Relaxed structures from a DFT study of the reaction O-AlMe2* + OH → O-AlMe(OH)* + Me (ligand's substitution by a radical; following O-H* + AlMe3 → O-AlMe2* + CH4; the grafted Al is bonded to one O and one OH of the surface) on α-cristobalite SiO2(101) with 4.9 single silanols per nm²

They can include metastable forms, forms that only their symmetry keeps from distorting, and reference structures, such as a clean host or a free molecule. Many lattices were held, and may come from another functional. Learned potentials proposed many of the starting structures, and made any amorphous part.

A slab (1 Al, 1 C, 19 H, 65 O and 32 Si atoms), relaxed in r2SCAN+rVV10 with the first 40 atoms held:
118
Lattice="12.8567 0 0 -2.0524 12.6918 0 0 0 25" pbc="T T F"
H 7.08 2.814 6
H 3.353 5.987 6
H -0.375 9.16 6
H 8.755 12.333 6
H 1.73 0.184 6.474
H 10.859 3.357 6.474
H 7.132 6.53 6.474
H 3.405 9.703 6.474
O 5.86 1.102 7.332
O 2.133 4.275 7.332
O 11.262 7.448 7.332
O 7.535 10.621 7.332
Si 6.589 2.542 7.355
Si 2.862 5.715 7.355
Si -0.866 8.888 7.355
Si 8.264 12.061 7.355
Si 2.254 0.295 7.843
O 9.267 0.518 7.774
Si 11.383 3.467 7.843
O 5.539 3.691 7.774
Si 7.656 6.64 7.843
O 1.812 6.864 7.774
Si 3.929 9.813 7.843
O 10.941 10.037 7.774
O 0 2.816 7.898
O 9.129 5.989 7.898
O 5.402 9.162 7.898
O 1.675 12.335 7.898
Si 5.232 0.017 8.345
O 2.383 1.84 8.29
Si 1.505 3.19 8.345
O 11.512 5.013 8.29
Si 10.634 6.363 8.345
O 7.785 8.186 8.29
Si 6.907 9.536 8.345
O 4.058 11.358 8.29
O 7.806 2.577 8.414
O 4.078 5.75 8.414
O 0.351 8.923 8.414
O 9.481 12.096 8.414
Si 1.647 8.062 8.849
Si 9.106 1.72 8.85
O 10.408 2.675 8.867
Si 5.377 4.894 8.856
O 6.682 5.846 8.865
O 2.953 9.018 8.867
Si 10.785 11.238 8.854
O -0.774 12.2 8.863
O 5.251 0.673 9.822
O 1.537 3.842 9.818
O 10.626 7 9.83
O 6.938 10.156 9.834
O 8.92 1.135 10.349
O 1.416 7.452 10.324
O 5.174 4.334 10.359
O 10.628 10.664 10.354
O 0.059 2.188 11.21
O 1.748 11.679 11.203
Si 4.558 0.411 11.251
Si 0.849 3.602 11.251
O 9.189 5.364 11.296
Si 9.978 6.781 11.292
O 5.49 8.478 11.262
Si 6.284 9.882 11.279
O 3.553 1.612 11.624
O -0.168 4.808 11.58
O 8.977 8.001 11.644
O 5.249 11.102 11.59
Si 1.924 7.665 11.845
Si 9.416 1.363 11.875
Si 5.653 4.531 11.897
Si -1.742 10.898 11.886
O 3.389 7.019 12.037
O 10.882 0.751 12.135
O 7.119 3.895 12.108
O 2.079 9.233 12.179
O -0.28 10.279 12.164
O -1.626 12.473 12.232
O 9.501 2.922 12.254
O 5.77 6.085 12.317
O 5.746 0.427 12.372
Si 12.432 1.143 12.358
O 2.002 3.609 12.386
Si 8.654 4.296 12.398
O 11.159 6.794 12.396
Si 4.906 7.452 12.392
O 7.424 9.944 12.421
Si 1.286 10.631 12.372
Si 5.033 12.286 12.648
Si -0.388 5.916 12.746
O 8.363 0.546 12.821
Si 3.321 2.753 12.757
O 4.606 3.728 12.84
O 0.888 6.91 12.834
Si 8.79 9.135 12.796
O 10.036 10.16 12.832
O -0.2 1.839 13.817
O 5.105 8.139 13.836
O 1.692 11.278 13.776
O 8.795 4.911 13.891
O 4.669 11.534 14.117
H 0.706 1.796 14.16
O 2.943 2.074 14.188
H 9.686 5.103 14.211
O -0.709 5.176 14.158
H -0.419 4.261 14.258
O 8.674 8.505 14.279
H 7.958 7.883 14.439
H 4.385 8.562 14.369
H 5.267 10.811 14.368
H 3.473 1.343 14.524
Al 2.945 11.197 14.969
O 3.446 9.564 15.346
H 5.112 0.869 15.964
H 3.093 9.074 16.089
C 2.759 12.57 16.332
H 1.732 12.664 16.698
H 3.39 12.382 17.207

A slab (1 Al, 1 C, 19 H, 65 O and 32 Si atoms), relaxed in r2SCAN+rVV10 with the first 40 atoms held:
118
Lattice="12.8567 0 0 -2.0524 12.6918 0 0 0 25" pbc="T T F"
H 7.08 2.814 6
H 3.353 5.987 6
H -0.375 9.16 6
H 8.755 12.333 6
H 1.73 0.184 6.474
H 10.859 3.357 6.474
H 7.132 6.53 6.474
H 3.405 9.703 6.474
O 5.86 1.102 7.332
O 2.133 4.275 7.332
O 11.262 7.448 7.332
O 7.535 10.621 7.332
Si 6.589 2.542 7.355
Si 2.862 5.715 7.355
Si -0.866 8.888 7.355
Si 8.264 12.061 7.355
Si 2.254 0.295 7.843
O 9.267 0.518 7.774
Si 11.383 3.467 7.843
O 5.539 3.691 7.774
Si 7.656 6.64 7.843
O 1.812 6.864 7.774
Si 3.929 9.813 7.843
O 10.941 10.037 7.774
O 0 2.816 7.898
O 9.129 5.989 7.898
O 5.402 9.162 7.898
O 1.675 12.335 7.898
Si 5.232 0.017 8.345
O 2.383 1.84 8.29
Si 1.505 3.19 8.345
O 11.512 5.013 8.29
Si 10.634 6.363 8.345
O 7.785 8.186 8.29
Si 6.907 9.536 8.345
O 4.058 11.358 8.29
O 7.806 2.577 8.414
O 4.078 5.75 8.414
O 0.351 8.923 8.414
O 9.481 12.096 8.414
Si 1.648 8.063 8.849
Si 9.106 1.72 8.851
O 10.408 2.674 8.867
Si 5.377 4.893 8.856
O 6.682 5.846 8.866
O 2.953 9.018 8.867
Si 10.785 11.239 8.854
O -0.774 12.2 8.863
O 5.254 0.672 9.821
O 1.536 3.843 9.817
O 10.626 6.999 9.83
O 6.933 10.158 9.834
O 1.418 7.457 10.326
O 8.919 1.137 10.351
O 5.172 4.329 10.356
O 10.629 10.668 10.357
Si 4.558 0.41 11.248
O 0.059 2.187 11.21
Si 0.848 3.602 11.25
O 1.75 11.678 11.204
O 9.182 5.369 11.296
Si 9.975 6.783 11.29
O 5.484 8.485 11.268
Si 6.282 9.888 11.281
O 3.549 1.611 11.613
O -0.169 4.808 11.579
O 8.977 8.006 11.639
O 5.25 11.109 11.599
Si 1.923 7.667 11.849
Si 9.414 1.369 11.877
Si 5.65 4.528 11.894
Si -1.744 10.9 11.89
O 3.389 7.023 12.042
O 10.878 0.756 12.141
O 7.116 3.892 12.112
O 2.076 9.235 12.189
O -0.281 10.286 12.172
O -1.632 12.475 12.239
O 9.501 2.929 12.255
O 5.769 6.083 12.305
O 5.743 0.432 12.373
Si 12.428 1.147 12.361
O 2.002 3.612 12.384
Si 8.649 4.301 12.4
O 11.156 6.793 12.394
Si 4.908 7.45 12.394
O 7.425 9.95 12.421
Si 1.286 10.635 12.377
Si 3.318 2.748 12.749
Si -0.391 5.916 12.746
Si 5.03 12.294 12.656
O 8.358 0.557 12.825
O 4.6 3.726 12.836
O 0.884 6.911 12.833
Si 8.788 9.136 12.796
O 10.036 10.157 12.834
O -0.201 1.848 13.817
O 5.12 8.118 13.845
O 1.697 11.29 13.779
O 8.787 4.917 13.891
O 4.664 11.549 14.129
H 0.707 1.812 14.154
O 2.942 2.052 14.174
H -0.437 4.255 14.248
H 9.676 5.116 14.213
O -0.712 5.176 14.157
O 8.668 8.502 14.276
H 3.409 1.252 14.44
H 7.927 7.911 14.444
H 4.403 8.558 14.372
H 5.279 10.847 14.401
Al 2.943 11.181 14.98
O 3.455 9.544 15.328
H 4.953 0.831 16.047
H 3.087 9.042 16.057
C 2.732 12.495 16.394
H 1.729 12.473 16.833
H 3.442 12.34 17.213
